Relaxed structures from a DFT study of these cases:
- the reaction [C2H3O2]* + Mo(PhEt)2 → [C2H3O2]Mo(PhEt)* + PhEt (Mo(PhEt)2 = bis(ethylbenzene)molybdenum) at a full inhibitor layer of acetic acid (bound by AcOH + OH* → C2H3O2* + H2O; 3.4 per nm²), less one molecule per cell, on amorphous SiO2 with 4.1 OH per nm²
- the reaction [C2H3O2]* + Mo(PhEt)2 → [C2H3O2]Mo(PhEt)* + PhEt (Mo(PhEt)2 = bis(ethylbenzene)molybdenum) at a full inhibitor layer of acetic acid (bound by AcOH + OH* → C2H3O2* + H2O; 3.4 per nm²) on amorphous SiO2 with 4.1 OH per nm²
- the reaction O-H* + Mo(PhEt)2 → O-Mo(PhEt)(PhEt·H)* (Mo(PhEt)2 = bis(ethylbenzene)molybdenum) at a full inhibitor layer of acetic acid (bound by AcOH + OH* → C2H3O2* + H2O; 3.4 per nm²), less one molecule per cell, on amorphous SiO2 with 4.1 OH per nm²
- bis(ethylbenzene)molybdenum adsorbed on a full inhibitor layer of acetic acid (bound by AcOH + OH* → C2H3O2* + H2O; 3.4 per nm²) on amorphous SiO2 with 4.1 OH per nm²
- the reaction O-H* + Mo(PhEt)2 → O-Mo(PhEt)(PhEt·H)* (Mo(PhEt)2 = bis(ethylbenzene)molybdenum) at a full inhibitor layer of acetic acid (bound by AcOH + OH* → C2H3O2* + H2O; 3.4 per nm²) on amorphous SiO2 with 4.1 OH per nm²
- bis(ethylbenzene)molybdenum adsorbed on a full inhibitor layer of acetic acid (bound by AcOH + OH* → C2H3O2* + H2O; 3.4 per nm²), less one molecule per cell, on amorphous SiO2 with 4.1 OH per nm²

They can include metastable forms and reference structures, such as a clean host or a free molecule. Learned potentials proposed many of the starting structures, and made any amorphous part.

A slab (C24H40MoO64Si29), relaxed in r2SCAN+rVV10 with the first 34 atoms held:
158
Lattice="12.0481 0 0 -0.1842 12.0409 0 0 0 30" pbc="T T F"
H 6.495 8.504 6
H 1.397 2.37 6.221
H 5.891 4.253 6.189
H 11.44 11.547 6.236
O 0.269 11.591 6.618
O 0.771 2.226 6.933
O 8.161 3.645 7.092
H 10.633 4.226 7.212
Si 6.606 3.958 7.436
Si 6.571 8.685 7.449
Si 0.771 0.764 7.654
O 7.192 10.182 7.744
H 2.94 4.14 7.884
Si 9.444 3.98 8.027
O 5.941 2.668 8.148
O 7.549 7.546 8.092
O 5.076 8.57 8.086
O 2.237 0.405 8.21
O 6.488 5.182 8.481
O 9.145 0.083 8.704
O 11.695 0.874 8.784
O 9.067 5.368 8.81
O 3.884 10.753 8.875
O 9.703 2.679 8.951
Si 7.654 6.183 8.968
Si 7.948 10.878 9.001
Si 3.326 0.06 9.346
Si 10.2 1.178 9.301
Si 4.285 9.267 9.312
O 8.806 9.659 9.647
O 2.968 8.441 9.835
O 6.863 11.426 10.101
O 5.329 9.28 10.562
O 2.308 11.819 10.685
Si 2.998 4.302 9.327
O 2.998 5.896 9.47
O 4.471 1.166 9.665
Si 5.351 2.526 9.657
O 4.366 3.751 9.984
O 1.79 3.586 10.138
O 7.311 6.47 10.513
Si 2.844 7.025 10.585
O 6.532 2.674 10.768
O 10.331 1.098 10.906
Si 9.207 9.495 11.214
O 1.408 6.776 11.305
O 10.694 10.025 11.48
O 11.737 3.272 11.56
O 4.134 7.039 11.585
Si 1.308 3.311 11.663
O 9.018 7.985 11.736
Si 7.108 11.498 11.711
O 9.045 3.185 11.769
Si 10.455 2.366 11.922
Si 7.687 7.084 11.949
Si 4.984 8.396 11.923
Si 7.591 2.487 11.973
Si 2.014 0.293 12.135
O 7.885 0.904 12.051
O 8.205 10.399 12.094
O 1.976 1.924 12.211
O 0.328 11.825 12.355
O 6.423 7.945 12.521
O 1.731 4.564 12.628
Si 1.207 6.1 12.78
Si 11.426 10.614 12.792
O 5.89 11.269 12.761
O 4.018 9.257 12.89
O 8.058 5.91 12.981
O 0.235 9.36 13.341
O 2.759 11.614 13.254
O 10.736 1.819 13.406
O 11.741 6.078 13.399
O 7.054 2.881 13.462
O 1.952 7.215 13.708
O 10.381 11.249 13.876
Si 3.366 10.282 13.963
Si 1.15 8.482 14.347
Si 5.887 11.397 14.396
Si 10.244 0.702 14.46
Si 8.542 5.72 14.501
O 8.673 1.026 14.709
O 9.149 4.238 14.679
O 6.102 0.9 14.816
Si 7.34 1.93 14.754
Si 11.279 6.523 14.904
O 9.691 6.813 14.891
O 2.283 9.494 14.879
O 7.149 10.504 14.976
O 4.536 10.75 14.963
O 7.157 6.009 15.364
O 0.082 7.825 15.396
H 9.496 3.98 15.55
O 1.623 5.05 15.624
H 9.492 9.604 15.789
O 11.018 0.807 15.874
O 11.483 5.323 16.029
O 7.251 2.753 16.183
C 7.68 10.611 16.221
H 1.512 1.335 16.284
C 0.657 4.795 16.301
H 8.199 8.554 16.318
H 10.596 1.416 16.496
C 8.662 9.525 16.495
H 5.088 4.833 16.633
H 5.039 6.581 16.639
H 0.465 11.071 16.61
C 6.995 5.725 16.674
C 2.059 0.645 16.914
O 9.324 2.735 17.045
O 7.374 11.495 16.985
C 5.555 5.722 17.066
C 1.389 11.368 17.091
C 8.121 2.688 17.213
H 0.037 3.006 17.231
H 3.623 2.058 17.432
O 7.931 5.477 17.396
C 0.624 3.891 17.481
H 9.027 9.597 17.515
C 3.243 1.052 17.571
H 4.669 8.693 17.654
H 1.625 3.576 17.76
C 2.105 10.456 17.901
H 1.734 9.443 18.03
H 5.454 5.705 18.147
H 5.864 9.884 18.163
H 0.115 4.379 18.313
C 3.941 0.14 18.4
H 10.105 11.926 18.381
C 7.459 2.528 18.532
C 5.134 9.16 18.525
H 7.238 1.462 18.641
H 6.519 3.074 18.564
C 3.291 10.851 18.571
H 4.848 0.452 18.908
H 5.663 8.39 19.092
H 10.553 10.385 19.09
Mo 1.79 0.233 19.162
H 11.316 1.996 19.186
H 8.127 2.846 19.328
C 10.322 11.427 19.331
C 4.075 9.858 19.381
H 8.217 11.071 19.736
C 11.986 1.4 19.798
H 3.389 9.121 19.807
C 11.716 0.014 19.961
H 4.556 10.369 20.22
C 9.092 11.49 20.238
H 1.258 3.059 20.283
C 1.06 2.002 20.421
H 9.05 0.483 20.508
C 0.358 11.289 20.776
H 0.176 10.225 20.892
C 1.933 1.221 21.216
H 9.261 10.937 21.165
C 1.488 11.881 21.393
H 2.804 1.674 21.675
H 2.161 11.273 21.987

A slab (C8H20O64Si29), relaxed in r2SCAN+rVV10 with the first 34 atoms held:
121
Lattice="12.0481 0 0 -0.1842 12.0409 0 0 0 27.5" pbc="T T F"
H 6.495 8.504 6
H 1.397 2.37 6.221
H 5.891 4.253 6.189
H 11.44 11.547 6.235
O 0.269 11.591 6.618
O 0.771 2.226 6.933
O 8.161 3.645 7.092
H 10.633 4.226 7.212
Si 6.606 3.958 7.436
Si 6.571 8.685 7.449
Si 0.771 0.764 7.654
O 7.192 10.182 7.743
H 2.94 4.14 7.884
Si 9.444 3.98 8.027
O 5.941 2.668 8.148
O 7.549 7.546 8.092
O 5.076 8.57 8.086
O 2.237 0.405 8.21
O 6.488 5.182 8.481
O 9.145 0.083 8.704
O 11.695 0.874 8.784
O 9.067 5.368 8.81
O 3.884 10.753 8.875
O 9.703 2.679 8.951
Si 7.654 6.183 8.968
Si 7.948 10.878 9
Si 3.326 0.06 9.347
Si 10.2 1.178 9.301
Si 4.285 9.267 9.312
O 8.806 9.659 9.647
O 2.968 8.441 9.835
O 6.863 11.426 10.101
O 5.329 9.28 10.562
O 2.308 11.819 10.685
Si 2.999 4.301 9.327
O 3.003 5.895 9.465
O 4.471 1.165 9.664
Si 5.351 2.524 9.657
O 4.366 3.748 9.985
O 1.789 3.587 10.138
O 7.311 6.468 10.514
Si 2.847 7.023 10.581
O 6.535 2.669 10.765
O 10.334 1.101 10.907
Si 9.208 9.493 11.214
O 1.412 6.775 11.3
O 10.694 10.021 11.483
O 11.739 3.274 11.569
O 4.136 7.036 11.582
Si 1.31 3.314 11.665
O 9.017 7.983 11.735
Si 7.108 11.494 11.711
O 9.044 3.184 11.77
Si 10.454 2.367 11.926
Si 4.982 8.395 11.922
Si 7.591 2.483 11.972
Si 7.684 7.085 11.95
Si 2.011 0.293 12.134
O 7.888 0.9 12.054
O 8.204 10.394 12.093
O 1.973 1.924 12.211
O 0.329 11.819 12.359
O 6.42 7.948 12.521
O 1.742 4.567 12.625
Si 1.219 6.106 12.778
Si 11.419 10.614 12.799
O 5.888 11.262 12.756
O 4.008 9.251 12.889
O 8.048 5.916 12.991
O 2.76 11.615 13.252
O 10.727 1.824 13.414
O 11.754 6.073 13.396
O 0.215 9.358 13.365
O 7.046 2.877 13.457
O 1.957 7.234 13.699
O 10.37 11.258 13.871
Si 3.361 10.28 13.96
Si 1.147 8.484 14.361
Si 5.89 11.387 14.392
Si 10.236 0.706 14.47
Si 8.542 5.737 14.509
O 8.665 1.03 14.727
O 9.109 4.241 14.691
O 6.101 0.891 14.81
Si 7.33 1.934 14.754
Si 11.299 6.501 14.907
O 9.714 6.803 14.895
O 2.269 9.515 14.891
O 7.159 10.497 14.962
O 4.534 10.745 14.958
O 7.184 6.115 15.388
O 0.1 7.798 15.411
H 9.469 3.989 15.558
O 1.636 5.048 15.586
H 9.548 9.801 15.771
O 11.008 0.806 15.886
O 11.492 5.257 15.991
O 7.217 2.765 16.176
C 0.659 4.685 16.193
C 7.638 10.601 16.233
H 8.388 8.615 16.31
H 10.562 1.398 16.509
C 8.742 9.632 16.487
H 0.408 2.649 16.636
C 7.103 5.96 16.725
H 4.994 5.734 16.777
O 9.286 2.735 17.049
H 5.545 7.383 16.97
O 7.2 11.399 17.023
C 8.081 2.726 17.21
C 0.62 3.572 17.184
C 5.761 6.351 17.251
O 8.03 5.544 17.38
H 9.108 9.737 17.503
H 1.596 3.465 17.651
H 11.88 3.717 17.919
H 5.731 6.239 18.33
C 7.404 2.651 18.53
H 6.539 3.311 18.55
H 7.046 1.624 18.65
H 8.102 2.898 19.324

A slab (C8H20O64Si29), relaxed in r2SCAN+rVV10 with the first 34 atoms held:
121
Lattice="12.0481 0 0 -0.1842 12.0409 0 0 0 27.5" pbc="T T F"
H 6.495 8.504 6
H 1.397 2.37 6.221
H 5.891 4.253 6.189
H 11.44 11.547 6.235
O 0.269 11.591 6.618
O 0.771 2.226 6.933
O 8.161 3.645 7.092
H 10.633 4.226 7.212
Si 6.606 3.958 7.436
Si 6.571 8.685 7.449
Si 0.771 0.764 7.654
O 7.192 10.182 7.743
H 2.94 4.14 7.884
Si 9.444 3.98 8.027
O 5.941 2.668 8.148
O 7.549 7.546 8.092
O 5.076 8.57 8.086
O 2.237 0.405 8.21
O 6.488 5.182 8.481
O 9.145 0.083 8.704
O 11.695 0.874 8.784
O 9.067 5.368 8.81
O 3.884 10.753 8.875
O 9.703 2.679 8.951
Si 7.654 6.183 8.968
Si 7.948 10.878 9
Si 3.326 0.06 9.347
Si 10.2 1.178 9.301
Si 4.285 9.267 9.312
O 8.806 9.659 9.647
O 2.968 8.441 9.835
O 6.863 11.426 10.101
O 5.329 9.28 10.562
O 2.308 11.819 10.685
Si 3.01 4.297 9.327
O 3.031 5.893 9.448
O 4.469 1.162 9.657
Si 5.353 2.515 9.655
O 4.374 3.742 9.99
O 1.797 3.604 10.147
O 7.314 6.454 10.523
Si 2.862 7.018 10.561
O 6.532 2.628 10.764
O 10.322 1.096 10.905
O 1.41 6.789 11.247
Si 9.199 9.481 11.22
O 11.719 3.278 11.525
O 10.672 10.025 11.52
O 4.139 7.027 11.576
O 9.02 3.18 11.745
Si 1.286 3.313 11.661
O 9.012 7.966 11.737
Si 7.098 11.475 11.713
Si 10.437 2.376 11.909
Si 4.974 8.398 11.917
Si 7.586 2.452 11.974
Si 7.675 7.078 11.963
Si 1.993 0.286 12.135
O 7.89 0.871 12.093
O 8.178 10.363 12.093
O 1.951 1.923 12.206
O 0.309 11.818 12.363
O 6.406 7.946 12.523
O 1.681 4.582 12.63
Si 1.158 6.127 12.706
O 5.861 11.225 12.73
Si 11.38 10.639 12.84
O 3.978 9.228 12.88
O 7.993 5.931 13.048
O 11.675 6.167 13.26
O 2.735 11.596 13.253
O 10.706 1.867 13.398
O 7.034 2.854 13.447
O 0.173 9.377 13.414
O 1.905 7.187 13.7
O 10.33 11.31 13.895
H 5.633 4.861 14.032
Si 3.342 10.263 13.959
H 4.983 6.463 14.347
Si 1.113 8.468 14.366
Si 5.894 11.335 14.371
Si 10.284 0.779 14.512
Si 8.504 5.707 14.563
O 9.075 4.211 14.714
O 6.143 0.835 14.774
Si 7.322 1.93 14.767
C 5.173 5.486 14.798
Si 11.292 6.457 14.825
O 8.724 1.133 14.861
O 9.713 6.743 14.933
O 2.262 9.472 14.885
O 7.172 10.443 14.908
O 4.528 10.717 14.943
H 4.232 5.052 15.127
O 0.077 7.742 15.401
H 9.172 3.891 15.646
O 11.77 5.098 15.607
O 7.358 6.07 15.667
H 9.486 9.692 15.729
O 11.205 0.864 15.818
C 6.083 5.663 15.971
O 7.013 2.815 16.113
H 11.412 1.725 16.22
C 7.586 10.518 16.212
H 8.346 8.558 16.428
C 8.713 9.585 16.49
C 11.62 4.552 16.84
O 11.856 3.385 17.001
O 7.063 11.262 17
O 5.775 5.528 17.119
C 7.718 3.01 17.246
O 8.873 3.385 17.212
H 9.114 9.777 17.481
H 10.167 5.865 17.653
C 11.165 5.497 17.905
H 11.833 6.359 17.951
H 6.021 3.345 18.437
H 6.64 1.695 18.477
C 6.932 2.747 18.474
H 11.125 4.987 18.861
H 7.516 2.987 19.357

A slab (C8H20O64Si29), relaxed in r2SCAN+rVV10 with the first 34 atoms held:
121
Lattice="12.0481 0 0 -0.1842 12.0409 0 0 0 27.5" pbc="T T F"
H 6.495 8.504 6
H 1.397 2.37 6.221
H 5.891 4.253 6.189
H 11.44 11.547 6.235
O 0.269 11.591 6.618
O 0.771 2.226 6.933
O 8.161 3.645 7.092
H 10.633 4.226 7.212
Si 6.606 3.958 7.436
Si 6.571 8.685 7.449
Si 0.771 0.764 7.654
O 7.192 10.182 7.743
H 2.94 4.14 7.884
Si 9.444 3.98 8.027
O 5.941 2.668 8.148
O 7.549 7.546 8.092
O 5.076 8.57 8.086
O 2.237 0.405 8.21
O 6.488 5.182 8.481
O 9.145 0.083 8.704
O 11.695 0.874 8.784
O 9.067 5.368 8.81
O 3.884 10.753 8.875
O 9.703 2.679 8.951
Si 7.654 6.183 8.968
Si 7.948 10.878 9
Si 3.326 0.06 9.347
Si 10.2 1.178 9.301
Si 4.285 9.267 9.312
O 8.806 9.659 9.647
O 2.968 8.441 9.835
O 6.863 11.426 10.101
O 5.329 9.28 10.562
O 2.308 11.819 10.685
Si 3.01 4.297 9.327
O 3.032 5.893 9.448
O 4.47 1.161 9.657
Si 5.353 2.515 9.655
O 4.374 3.742 9.99
O 1.797 3.604 10.147
O 7.314 6.454 10.523
Si 2.863 7.018 10.561
O 6.533 2.63 10.765
O 10.322 1.096 10.905
O 1.411 6.789 11.247
Si 9.199 9.481 11.219
O 11.718 3.278 11.522
O 10.674 10.023 11.519
O 4.139 7.027 11.577
O 9.021 3.18 11.746
Si 1.284 3.313 11.66
O 9.012 7.966 11.736
Si 7.099 11.476 11.713
Si 10.438 2.375 11.909
Si 4.974 8.397 11.917
Si 7.586 2.453 11.974
Si 7.676 7.078 11.963
Si 1.992 0.286 12.135
O 7.89 0.872 12.09
O 8.179 10.363 12.093
O 1.95 1.923 12.206
O 0.309 11.817 12.361
O 6.407 7.946 12.523
O 1.68 4.581 12.629
Si 1.158 6.127 12.706
O 5.862 11.226 12.731
Si 11.381 10.637 12.839
O 3.98 9.229 12.881
O 7.996 5.931 13.046
O 11.675 6.169 13.26
O 2.734 11.596 13.252
O 10.71 1.865 13.398
O 7.034 2.854 13.448
O 0.175 9.376 13.412
O 1.907 7.186 13.701
O 10.331 11.307 13.893
H 5.639 4.919 14.003
Si 3.342 10.263 13.959
H 4.919 6.47 14.413
Si 1.114 8.467 14.366
Si 5.893 11.337 14.372
Si 10.286 0.776 14.51
Si 8.504 5.709 14.561
O 9.075 4.212 14.712
O 6.143 0.837 14.776
Si 7.325 1.929 14.766
C 5.167 5.482 14.809
Si 11.292 6.457 14.825
O 8.725 1.129 14.853
O 9.714 6.745 14.932
O 2.263 9.472 14.885
O 7.167 10.442 14.913
O 4.527 10.72 14.944
H 4.254 4.989 15.132
O 0.078 7.741 15.401
H 9.176 3.897 15.645
O 11.769 5.095 15.602
O 7.356 6.075 15.662
H 9.466 9.633 15.711
O 11.205 0.862 15.818
C 6.089 5.648 15.974
O 7.029 2.811 16.116
H 11.416 1.724 16.215
C 7.598 10.52 16.21
H 8.302 8.542 16.439
C 8.702 9.557 16.484
C 11.642 4.548 16.836
O 11.873 3.378 16.989
O 7.106 11.285 16.998
O 5.794 5.493 17.124
C 7.739 2.999 17.247
O 8.886 3.396 17.211
H 9.123 9.748 17.467
H 10.222 5.879 17.682
C 11.218 5.492 17.914
H 11.901 6.343 17.957
H 6.023 3.227 18.445
H 6.747 1.62 18.472
C 6.971 2.69 18.476
H 11.187 4.974 18.867
H 7.542 2.957 19.359

A slab (C24H40MoO64Si29), relaxed in r2SCAN+rVV10 with the first 34 atoms held:
158
Lattice="12.0481 0 0 -0.1842 12.0409 0 0 0 30" pbc="T T F"
H 6.495 8.504 6
H 1.397 2.37 6.221
H 5.891 4.253 6.189
H 11.44 11.547 6.236
O 0.269 11.591 6.618
O 0.771 2.226 6.933
O 8.161 3.645 7.092
H 10.633 4.226 7.212
Si 6.606 3.958 7.436
Si 6.571 8.685 7.449
Si 0.771 0.764 7.654
O 7.192 10.182 7.744
H 2.94 4.14 7.884
Si 9.444 3.98 8.027
O 5.941 2.668 8.148
O 7.549 7.546 8.092
O 5.076 8.57 8.086
O 2.237 0.405 8.21
O 6.488 5.182 8.481
O 9.145 0.083 8.704
O 11.695 0.874 8.784
O 9.067 5.368 8.81
O 3.884 10.753 8.875
O 9.703 2.679 8.951
Si 7.654 6.183 8.968
Si 7.948 10.878 9.001
Si 3.326 0.06 9.346
Si 10.2 1.178 9.301
Si 4.285 9.267 9.312
O 8.806 9.659 9.647
O 2.968 8.441 9.835
O 6.863 11.426 10.101
O 5.329 9.28 10.562
O 2.308 11.819 10.685
Si 3.011 4.301 9.323
O 3.021 5.898 9.447
O 4.467 1.164 9.658
Si 5.351 2.517 9.653
O 4.372 3.746 9.989
O 1.793 3.611 10.137
O 7.314 6.462 10.518
Si 2.851 7.018 10.564
O 6.539 2.634 10.748
O 10.323 1.102 10.908
Si 9.189 9.504 11.234
O 1.398 6.775 11.256
O 11.725 3.274 11.517
Si 1.29 3.309 11.648
O 4.133 7.022 11.574
O 10.63 10.096 11.596
O 9.022 3.185 11.742
O 9.02 7.977 11.733
Si 7.082 11.485 11.715
Si 10.438 2.378 11.92
Si 4.979 8.388 11.912
Si 7.585 2.46 11.964
Si 7.684 7.085 11.953
Si 1.999 0.285 12.13
O 7.88 0.877 12.088
O 8.138 10.353 12.103
O 1.973 1.925 12.185
O 0.314 11.845 12.393
O 6.411 7.94 12.52
O 1.696 4.57 12.631
Si 1.155 6.11 12.719
O 5.84 11.241 12.73
O 3.991 9.212 12.884
Si 11.346 10.714 12.917
O 7.999 5.924 13.023
O 2.751 11.577 13.227
O 11.693 6.083 13.337
O 10.706 1.914 13.417
O 7.007 2.88 13.42
O 0.128 9.422 13.468
O 1.882 7.204 13.69
Si 3.354 10.254 13.948
H 5.668 4.941 13.962
O 10.376 11.425 14.016
H 4.794 6.42 14.35
Si 1.088 8.48 14.362
Si 5.879 11.36 14.37
H 1.288 1.283 14.489
Si 10.295 0.925 14.642
Si 8.469 5.755 14.555
O 6.105 0.86 14.76
Si 7.273 1.971 14.754
O 9.009 4.261 14.793
C 5.145 5.469 14.759
O 8.68 1.205 14.867
Si 11.259 6.465 14.867
O 9.686 6.799 14.885
O 2.268 9.459 14.866
O 7.166 10.488 14.921
O 4.526 10.711 14.947
H 4.287 4.891 15.095
H 1.779 3.587 15.158
C 1.825 1.432 15.415
O 0.073 7.744 15.412
O 7.301 6.189 15.617
H 9.029 3.959 15.738
H 9.508 9.782 15.742
C 1.989 2.769 15.833
O 11.636 5.159 15.802
C 6.037 5.754 15.925
O 11.074 1.229 15.96
H 1.466 11.382 15.984
O 6.858 2.882 16.057
C 7.592 10.567 16.216
C 1.92 0.334 16.307
H 8.366 8.606 16.368
C 8.722 9.632 16.483
C 11.236 4.811 17.047
O 7.079 11.31 17.014
O 5.711 5.685 17.076
Mo 0.583 1.849 17.235
C 2.471 3.009 17.168
C 7.445 3.132 17.239
O 8.578 3.561 17.302
H 2.504 9.709 17.305
H 9.62 6.159 17.397
O 11.448 3.692 17.461
H 2.657 4.016 17.52
H 9.103 9.787 17.488
C 2.42 0.554 17.62
C 10.565 5.866 17.861
H 11.198 6.756 17.911
C 2.78 1.889 17.97
H 0.929 10.159 17.958
H 10.904 1.313 18.14
H 5.606 3.359 18.239
C 1.998 10.108 18.183
H 6.362 1.78 18.426
C 6.559 2.855 18.398
H 3.648 11.397 18.644
C 2.556 11.471 18.566
H 10.369 5.478 18.854
H 3.09 2.07 18.995
H 2.136 9.398 19
H 11.594 11.326 19.148
C 11.138 1.33 19.264
H 7.025 3.187 19.321
H 9.855 11.519 19.314
C 0.476 1.898 19.476
H 2.214 11.743 19.573
H 9.034 1.764 19.739
C 10.821 11.892 19.673
H 1.187 1.158 19.832
C 10.038 2.166 19.832
C 0.605 3.168 20.156
H 1.611 3.532 20.347
C 10.259 3.337 20.45
C 11.589 3.872 20.602
H 9.421 3.891 20.861
H 11.727 4.816 21.116
C 10.936 11.682 21.176
H 10.856 10.624 21.429
H 0.031 0.005 21.551
H 10.334 0.179 21.709

A slab (C24H40MoO64Si29), relaxed in r2SCAN+rVV10 with the first 34 atoms held:
158
Lattice="12.0481 0 0 -0.1842 12.0409 0 0 0 30" pbc="T T F"
H 6.495 8.504 6
H 1.397 2.37 6.221
H 5.891 4.253 6.189
H 11.44 11.547 6.236
O 0.269 11.591 6.618
O 0.771 2.226 6.933
O 8.161 3.645 7.092
H 10.633 4.226 7.212
Si 6.606 3.958 7.436
Si 6.571 8.685 7.449
Si 0.771 0.764 7.654
O 7.192 10.182 7.744
H 2.94 4.14 7.884
Si 9.444 3.98 8.027
O 5.941 2.668 8.148
O 7.549 7.546 8.092
O 5.076 8.57 8.086
O 2.237 0.405 8.21
O 6.488 5.182 8.481
O 9.145 0.083 8.704
O 11.695 0.874 8.784
O 9.067 5.368 8.81
O 3.884 10.753 8.875
O 9.703 2.679 8.951
Si 7.654 6.183 8.968
Si 7.948 10.878 9.001
Si 3.326 0.06 9.346
Si 10.2 1.178 9.301
Si 4.285 9.267 9.312
O 8.806 9.659 9.647
O 2.968 8.441 9.835
O 6.863 11.426 10.101
O 5.329 9.28 10.562
O 2.308 11.819 10.685
Si 3.01 4.302 9.323
O 3.017 5.899 9.448
O 4.466 1.164 9.658
Si 5.35 2.518 9.652
O 4.372 3.747 9.988
O 1.793 3.611 10.137
O 7.314 6.461 10.519
Si 2.85 7.019 10.566
O 6.538 2.636 10.746
O 10.322 1.102 10.907
Si 9.189 9.503 11.235
O 1.398 6.775 11.261
O 11.725 3.276 11.515
Si 1.29 3.309 11.648
O 4.132 7.023 11.575
O 10.633 10.087 11.605
O 9.021 3.188 11.737
O 9.016 7.978 11.734
Si 7.083 11.488 11.713
Si 10.436 2.381 11.915
Si 4.976 8.39 11.912
Si 7.584 2.464 11.96
Si 7.681 7.085 11.955
Si 1.996 0.282 12.13
O 7.879 0.881 12.085
O 8.142 10.358 12.102
O 1.971 1.923 12.183
O 0.309 11.845 12.388
O 6.408 7.942 12.521
O 1.698 4.568 12.633
Si 1.157 6.108 12.723
O 5.839 11.242 12.724
O 3.985 9.212 12.884
Si 11.348 10.713 12.923
O 7.995 5.928 13.03
O 2.739 11.57 13.232
O 11.696 6.077 13.344
O 10.703 1.914 13.411
O 7.003 2.884 13.415
O 0.138 9.428 13.481
O 1.884 7.203 13.694
H 5.656 4.884 14.006
Si 3.348 10.25 13.954
O 10.38 11.426 14.022
H 4.868 6.427 14.315
Si 1.094 8.477 14.373
Si 5.88 11.362 14.363
H 1.266 1.352 14.466
Si 10.287 0.929 14.636
Si 8.472 5.751 14.558
Si 7.268 1.973 14.748
O 6.101 0.863 14.754
O 9.014 4.255 14.783
C 5.151 5.474 14.771
O 8.672 1.201 14.853
Si 11.262 6.457 14.874
O 9.689 6.792 14.893
O 2.275 9.451 14.888
O 7.164 10.487 14.915
O 4.528 10.713 14.941
H 4.256 4.961 15.113
H 1.858 3.602 15.227
C 1.8 1.442 15.403
O 0.076 7.738 15.418
O 7.31 6.177 15.629
H 9.043 3.948 15.725
H 9.5 9.752 15.738
O 11.636 5.15 15.81
C 2.02 2.751 15.874
C 6.044 5.747 15.938
H 1.337 11.379 15.911
O 11.051 1.258 15.956
O 6.861 2.883 16.053
C 7.596 10.565 16.208
C 1.834 0.311 16.26
H 8.337 8.59 16.354
C 8.708 9.61 16.475
O 7.1 11.322 17.004
C 11.251 4.81 17.061
O 5.721 5.671 17.09
Mo 0.568 1.829 17.237
C 2.502 2.92 17.22
C 7.457 3.121 17.234
O 8.592 3.543 17.293
H 4.161 10.59 17.406
O 11.468 3.693 17.481
H 9.597 6.09 17.458
H 9.088 9.754 17.482
C 2.334 0.459 17.585
H 2.725 3.905 17.609
C 10.583 5.866 17.875
H 11.169 6.788 17.855
C 2.761 1.759 17.984
H 10.879 1.307 18.108
H 1.748 10.486 18.116
H 5.617 3.324 18.24
H 6.397 1.755 18.423
C 6.578 2.834 18.396
C 3.858 10.854 18.419
C 2.396 11.302 18.452
H 4.519 11.653 18.758
H 10.461 5.508 18.892
H 3.075 1.89 19.016
H 11.532 11.26 19.009
H 4.015 9.988 19.065
C 11.108 1.268 19.233
H 9.796 11.477 19.193
H 7.043 3.17 19.317
C 0.449 1.813 19.479
H 2.112 11.522 19.488
C 10.77 11.812 19.567
H 9.006 1.697 19.721
H 1.15 1.059 19.822
C 10.012 2.092 19.823
C 0.583 3.068 20.183
H 1.591 3.418 20.391
C 10.237 3.253 20.46
C 11.568 3.777 20.629
H 9.401 3.804 20.879
C 10.884 11.527 21.057
H 11.71 4.711 21.16
H 10.777 10.461 21.261
H 11.853 11.848 21.446
H 10.298 0.018 21.618
